Relaxed surfaces of LaAg35 (P-6m2)

Miller indices refer to the conventional cell with roughly a = 8.6 Å, c = 9.4 Å. A slab's termination, or an adsorbate's site, needn't be the most stable one. Unless it was free, the lattice is the bulk crystal's, which may come from another functional.

A (0001) slab (70 Ag and 2 La atoms), relaxed in LDA with the first 36 atoms held:
72
Lattice="8.5448 0 0 -4.2724 7.4001 0 0 0 32.0772" pbc="T T F"
Ag 0 1.708 12.421
Ag -2.794 6.546 12.421
Ag 2.794 6.546 12.421
Ag 2.84 1.639 12.541
Ag 5.705 1.639 12.541
Ag -1.42 4.114 12.516
Ag 1.42 4.114 12.516
Ag 4.272 4.121 12.541
Ag 0 6.573 12.516
La 0 0 14.873
Ag -1.446 2.53 14.873
Ag 1.446 2.53 14.873
Ag 4.272 2.467 14.873
Ag -2.805 4.883 14.873
Ag 0 4.933 14.873
Ag 2.805 4.883 14.873
Ag -1.358 7.388 14.873
Ag 1.358 7.388 14.873
Ag 2.84 1.639 17.205
Ag 5.705 1.639 17.205
Ag -1.42 4.114 17.229
Ag 1.42 4.114 17.229
Ag 4.272 4.121 17.205
Ag 0 6.573 17.229
Ag 0 1.708 17.325
Ag -2.794 6.546 17.325
Ag 2.794 6.546 17.325
Ag 0 0 19.565
Ag 2.878 0.024 19.565
Ag 5.667 0.024 19.565
Ag 1.46 2.48 19.565
Ag 4.272 2.467 19.565
Ag 7.085 2.48 19.565
Ag 0 4.933 19.565
Ag 2.854 4.896 19.565
Ag 5.691 4.896 19.565
Ag 0 1.641 7.905
Ag 2.855 1.649 7.892
Ag 5.689 1.649 7.892
Ag -1.421 4.113 7.883
Ag 1.421 4.113 7.883
Ag 4.272 4.103 7.892
Ag -2.851 6.579 7.905
Ag 0 6.574 7.883
Ag 2.851 6.579 7.905
Ag 0 0 10.189
Ag 2.866 0.011 10.172
Ag 5.679 0.011 10.172
Ag 1.442 2.476 10.172
Ag 4.272 2.467 10.231
Ag 7.102 2.476 10.172
Ag 0 4.933 10.192
Ag 2.849 4.913 10.172
Ag 5.696 4.913 10.172
Ag 0 1.624 21.898
Ag 2.848 1.644 21.877
Ag 5.697 1.644 21.877
Ag -1.412 4.118 21.853
Ag 1.412 4.118 21.853
Ag 4.272 4.111 21.877
Ag -2.866 6.588 21.898
Ag 0 6.564 21.853
Ag 2.866 6.588 21.898
Ag 2.896 0.004 24.16
Ag 5.649 0.004 24.16
Ag 1.451 2.506 24.16
Ag 4.272 2.467 24.212
Ag 7.094 2.506 24.16
Ag 0 4.933 24.188
Ag 2.828 4.891 24.16
Ag 5.717 4.891 24.16
La 0 0 24.887

A (0001) slab (70 Ag and 2 La atoms), relaxed in LDA with the first 36 atoms held:
72
Lattice="8.5448 0 0 -4.2724 7.4001 0 0 0 32.1688" pbc="T T F"
La 0 0 12.512
Ag -1.446 2.53 12.512
Ag 1.446 2.53 12.512
Ag 4.272 2.467 12.512
Ag -2.805 4.883 12.512
Ag 0 4.933 12.512
Ag 2.805 4.883 12.512
Ag -1.358 7.388 12.512
Ag 1.358 7.388 12.512
Ag 2.84 1.639 14.844
Ag 5.705 1.639 14.844
Ag 4.272 4.121 14.844
Ag -1.42 4.114 14.868
Ag 1.42 4.114 14.868
Ag 0 6.573 14.868
Ag 0 1.708 14.964
Ag -2.794 6.546 14.964
Ag 2.794 6.546 14.964
Ag 0 0 17.205
Ag 2.878 0.024 17.205
Ag 5.667 0.024 17.205
Ag 1.46 2.48 17.205
Ag 4.272 2.467 17.205
Ag 7.085 2.48 17.205
Ag 0 4.933 17.205
Ag 2.854 4.896 17.205
Ag 5.691 4.896 17.205
Ag 0 1.708 19.445
Ag -2.794 6.546 19.445
Ag 2.794 6.546 19.445
Ag -1.42 4.114 19.541
Ag 1.42 4.114 19.541
Ag 0 6.573 19.541
Ag 2.84 1.639 19.565
Ag 5.705 1.639 19.565
Ag 4.272 4.121 19.565
Ag 0 0 7.829
Ag 2.857 0.014 7.834
Ag 5.688 0.014 7.834
Ag 1.441 2.467 7.834
Ag 7.104 2.467 7.834
Ag 2.856 4.919 7.834
Ag 5.689 4.919 7.834
Ag 4.272 2.467 7.934
Ag 0 4.933 7.876
Ag 0 1.702 10.068
Ag -2.798 6.549 10.068
Ag 2.798 6.549 10.068
Ag 2.829 1.633 10.196
Ag 5.716 1.633 10.196
Ag -1.427 4.109 10.157
Ag 1.427 4.109 10.157
Ag 4.272 4.133 10.196
Ag 0 6.581 10.157
Ag -1.436 2.526 21.853
Ag 1.436 2.526 21.853
Ag 4.272 2.467 21.884
Ag -2.803 4.894 21.853
Ag 0 4.933 21.87
Ag 2.803 4.894 21.853
Ag -1.367 7.381 21.853
Ag 1.367 7.381 21.853
La 0 0 22.125
Ag 2.811 1.623 24.139
Ag 5.734 1.623 24.139
Ag 4.272 4.154 24.139
Ag -1.418 4.115 24.186
Ag 1.418 4.115 24.186
Ag 0 6.57 24.186
Ag 0 1.693 24.556
Ag -2.806 6.553 24.556
Ag 2.806 6.553 24.556

A (10-10) slab (70 Ag and 2 La atoms), relaxed in LDA with the first 24 atoms held:
72
Lattice="8.5448 0 0 0 9.3846 0 0 0 28.8247" pbc="T T F"
Ag 1.446 0 12.714
Ag 7.098 0 12.714
Ag 4.272 0 12.777
Ag 1.46 4.692 12.764
Ag 4.272 4.692 12.777
Ag 7.085 4.692 12.764
Ag 0 2.452 13.536
Ag 0 6.933 13.536
Ag 2.84 2.332 13.605
Ag 5.705 2.332 13.605
Ag 2.84 7.053 13.605
Ag 5.705 7.053 13.605
La 0 0 15.244
Ag 0 4.692 15.244
Ag 2.878 4.692 15.22
Ag 5.667 4.692 15.22
Ag 2.914 0 15.256
Ag 5.631 0 15.256
Ag 4.272 2.356 16.071
Ag 1.479 2.452 16.098
Ag 7.066 2.452 16.098
Ag 1.479 6.933 16.098
Ag 7.066 6.933 16.098
Ag 4.272 7.028 16.071
La 4.272 0 7.385
Ag 1.368 0 8.012
Ag 7.177 0 8.012
Ag 1.418 4.692 8.016
Ag 4.272 4.692 8.022
Ag 7.127 4.692 8.016
Ag 0 2.355 8.641
Ag 0 7.03 8.641
Ag 2.828 2.371 8.674
Ag 5.717 2.371 8.674
Ag 2.828 7.014 8.674
Ag 5.717 7.014 8.674
Ag 2.899 0 10.286
Ag 5.646 0 10.286
Ag 0 0 10.383
Ag 0 4.692 10.381
Ag 2.85 4.692 10.383
Ag 5.695 4.692 10.383
Ag 1.427 2.335 11.126
Ag 4.272 2.342 11.145
Ag 7.118 2.335 11.126
Ag 1.427 7.049 11.126
Ag 4.272 7.043 11.145
Ag 7.118 7.049 11.126
Ag 4.272 0 17.742
Ag 4.272 4.692 17.693
Ag 1.5 0 17.829
Ag 7.045 0 17.829
Ag 1.42 4.692 17.753
Ag 7.124 4.692 17.753
Ag 0 2.311 18.457
Ag 2.864 2.355 18.498
Ag 5.681 2.355 18.498
Ag 2.864 7.03 18.498
Ag 5.681 7.03 18.498
Ag 0 7.073 18.457
Ag 0 0 20.234
Ag 0 4.692 20.194
Ag 2.854 4.692 20.189
Ag 5.691 4.692 20.189
Ag 2.867 0 20.284
Ag 5.678 0 20.284
Ag 1.418 2.349 20.82
Ag 7.127 2.349 20.82
Ag 4.272 2.366 20.846
Ag 1.418 7.036 20.82
Ag 4.272 7.019 20.846
Ag 7.127 7.036 20.82

A (20-21) slab (105 Ag and 3 La atoms), relaxed in LDA with the first 38 atoms held:
108
Lattice="8.5448 0 0 4.2724 20.1753 0 0 0 25.4803" pbc="T T F"
Ag 4.272 18.366 10.776
Ag 4.272 10.619 11.262
Ag 7.066 10.698 11.322
Ag 10.024 10.698 11.322
Ag 2.878 13.105 11.327
Ag 5.667 13.105 11.327
Ag 8.545 13.096 11.35
Ag 2.852 5.333 11.822
Ag 5.692 5.333 11.822
Ag 8.545 5.358 11.824
Ag 4.272 7.826 11.923
Ag 7.077 7.807 11.971
Ag 10.012 7.807 11.971
Ag 1.433 0.057 12.401
Ag 7.112 0.057 12.401
Ag 4.272 0.193 12.381
Ag 2.813 2.561 12.484
Ag 5.732 2.561 12.484
Ag 8.545 2.556 12.497
Ag 7.066 14.867 12.966
Ag 10.024 14.867 12.966
Ag 4.272 14.966 12.976
Ag 5.631 17.457 13.082
La 8.545 17.461 13.071
Ag 11.459 17.457 13.082
Ag 8.545 9.697 13.534
Ag 2.852 9.717 13.55
Ag 5.692 9.717 13.55
Ag 4.272 12.191 13.644
Ag 7.127 12.177 13.679
Ag 9.963 12.177 13.679
Ag 4.272 4.362 14.025
Ag 1.433 4.448 14.132
Ag 7.112 4.448 14.132
Ag 2.826 6.944 14.16
Ag 5.719 6.944 14.16
Ag 8.545 6.921 14.218
Ag 4.272 19.35 14.704
Ag 1.408 1.909 7.94
Ag 4.27 1.899 7.933
Ag 7.136 1.91 7.941
Ag 2.852 4.31 8.088
Ag 5.69 4.31 8.088
Ag 8.545 4.356 8.105
Ag 5.677 19.303 8.436
Ag 11.412 19.301 8.436
Ag 4.272 16.813 8.497
Ag 7.109 16.844 8.454
Ag 9.977 16.844 8.454
Ag 8.543 19.302 8.451
Ag 2.821 11.522 9.043
Ag 5.721 11.521 9.043
Ag 8.546 11.777 9.027
Ag 7.05 14.064 9.011
Ag 10.04 14.067 9.009
La 8.545 8.848 9.089
Ag 4.274 14.024 9.079
Ag 4.271 6.287 9.505
Ag 1.471 6.236 9.563
Ag 7.073 6.236 9.565
Ag 2.894 8.741 9.708
Ag 5.652 8.74 9.706
Ag 8.544 0.94 10.134
Ag 2.841 0.959 10.101
Ag 5.701 0.96 10.101
Ag 1.417 3.442 10.288
Ag 7.127 3.444 10.288
Ag 4.272 3.451 10.289
Ag 8.544 15.781 10.58
Ag 5.721 15.889 10.709
Ag 11.369 15.889 10.708
Ag 7.078 18.429 10.686
Ag 10.011 18.431 10.686
Ag 7.052 19.428 14.739
Ag 10.039 19.428 14.738
Ag 1.403 1.688 14.765
Ag 4.273 1.666 14.782
Ag 7.145 1.687 14.765
Ag 5.681 14.065 15.215
Ag 8.546 14.114 15.182
Ag 11.409 14.067 15.215
Ag 7.029 16.55 15.446
Ag 4.273 16.585 15.401
Ag 10.061 16.551 15.445
Ag 4.272 8.907 15.741
Ag 7.105 8.75 15.825
Ag 9.984 8.751 15.824
Ag 8.547 11.218 15.953
Ag 2.831 11.263 15.955
Ag 5.714 11.262 15.956
Ag 2.84 3.495 16.367
Ag 5.707 3.494 16.367
Ag 8.543 3.488 16.427
Ag 1.364 5.944 16.414
Ag 7.185 5.947 16.414
La 4.275 6.195 16.891
Ag 8.545 18.437 16.892
Ag 2.848 0.745 17.027
Ag 5.702 0.746 17.026
Ag 8.547 0.713 16.98
Ag 5.691 18.437 17.016
Ag 11.401 18.438 17.013
Ag 4.273 13.178 17.399
Ag 7.136 13.213 17.376
Ag 9.956 13.214 17.378
Ag 5.675 15.601 17.624
Ag 8.545 15.641 17.561
Ag 11.417 15.602 17.624

A (10-11) slab (70 Ag and 2 La atoms), relaxed in LDA with the first 26 atoms held:
72
Lattice="8.5448 0 0 4.2724 11.9512 0 0 0 26.4555" pbc="T T F"
Ag 2.914 7.362 11.704
Ag 5.631 7.362 11.704
La 8.545 7.369 11.694
Ag 5.705 10.215 11.85
Ag 11.384 10.215 11.85
Ag 8.545 10.352 11.871
Ag 2.813 0.638 12.652
Ag 5.732 0.638 12.652
Ag 8.545 0.63 12.662
Ag 2.852 3.484 12.816
Ag 5.692 3.484 12.816
Ag 8.545 3.508 12.825
Ag 4.272 5.842 13.631
Ag 7.077 5.81 13.671
Ag 10.012 5.81 13.671
Ag 4.272 8.707 13.802
Ag 7.066 8.766 13.883
Ag 10.024 8.766 13.883
Ag 4.272 1.919 14.646
Ag 5.667 11.069 14.58
Ag 8.545 11.054 14.599
Ag 11.423 11.069 14.58
Ag 1.433 1.971 14.773
Ag 7.112 1.971 14.773
Ag 2.826 4.353 15.518
Ag 5.719 4.353 15.518
Ag 5.668 10.574 7.899
Ag 8.545 10.566 7.902
Ag 11.418 10.574 7.898
Ag 1.424 1.376 8.115
Ag 4.273 1.361 8.108
Ag 7.117 1.375 8.115
Ag 2.871 3.674 8.806
Ag 5.676 3.674 8.807
Ag 8.543 3.659 8.83
Ag 8.545 6.478 8.866
Ag 2.827 6.516 9.062
Ag 5.716 6.515 9.062
Ag 7.092 8.902 9.548
Ag 9.994 8.9 9.547
Ag 4.272 8.875 9.676
Ag 7.114 11.746 9.944
Ag 9.972 11.744 9.945
Ag 4.271 11.744 9.975
Ag 1.422 2.124 10.769
Ag 4.273 2.145 10.767
Ag 7.123 2.124 10.769
Ag 7.081 4.899 10.852
Ag 10.009 4.898 10.852
Ag 4.272 4.98 10.891
Ag 8.545 4.359 15.539
Ag 2.838 7.198 15.685
Ag 5.706 7.199 15.684
Ag 8.543 7.178 15.668
Ag 4.273 9.541 16.487
Ag 7.126 9.544 16.518
Ag 9.967 9.545 16.518
Ag 2.828 0.467 16.68
Ag 5.716 0.469 16.68
Ag 8.543 0.476 16.735
Ag 1.36 2.814 17.388
Ag 7.181 2.818 17.392
Ag 7.095 5.624 17.63
Ag 9.993 5.626 17.628
Ag 4.274 5.787 17.554
La 4.271 2.834 17.967
Ag 8.546 7.958 18.317
Ag 5.711 8.018 18.352
Ag 11.381 8.016 18.353
Ag 5.702 10.828 18.475
Ag 11.388 10.827 18.477
Ag 8.545 10.869 18.47
